Relaxed point defects in La4Zn2N (C2/m)

Each is one defect in a periodic cell, named by the atoms that it adds and removes. Nearby atoms may have rearranged, and its site needn't be the most stable one. Unless it was free, the lattice is the bulk crystal's, which may come from another functional.

One interstitial H atom (HLa20N5Zn10, net moment 5 μB), relaxed in r2SCAN with the lattice free:
36
Lattice="-5.0554 0 7.2468 11.7384 -9.6235 -7.3051 31.7875 -19.2471 -7.48" pbc="T T T"
Zn 40.344 -26.901 -12.339
La 32.43 -23.119 -9.998
Zn 35.01 -25.002 -9.909
Zn 28.325 -19.247 -9.867
La 36.823 -26.944 -8.006
La 30.14 -21.175 -7.948
N 31.799 -23.103 -7.475
N 25.097 -17.337 -7.397
La 33.442 -25.028 -7.003
La 26.804 -19.247 -6.94
La 20.076 -13.466 -6.886
Zn 28.606 -21.218 -5.034
Zn 21.852 -15.385 -4.954
La 31.178 -23.082 -4.941
La 24.46 -17.312 -4.863
H 25.8 -19.247 -4.792
La 17.777 -11.559 -4.804
La 11.1 -9.624 -4.788
La 27.298 -19.247 -2.853
La 20.693 -17.337 -2.685
La 14.01 -11.535 -2.627
La 7.326 -5.753 -2.577
Zn 16.589 -13.493 -2.545
Zn 9.906 -7.718 -2.515
La 18.385 -15.401 -0.622
La 11.725 -9.624 -0.588
La 5.019 -3.846 -0.505
N 26.751 -19.247 -0.264
N 13.358 -11.534 -0.092
N 6.694 -5.768 -0.054
La 8.353 -7.709 0.384
La 1.67 -1.915 0.443
Zn 10.149 -9.624 2.318
Zn 3.431 -3.863 2.409
La 6.073 -5.79 2.48
Zn -1.832 -1.907 4.79
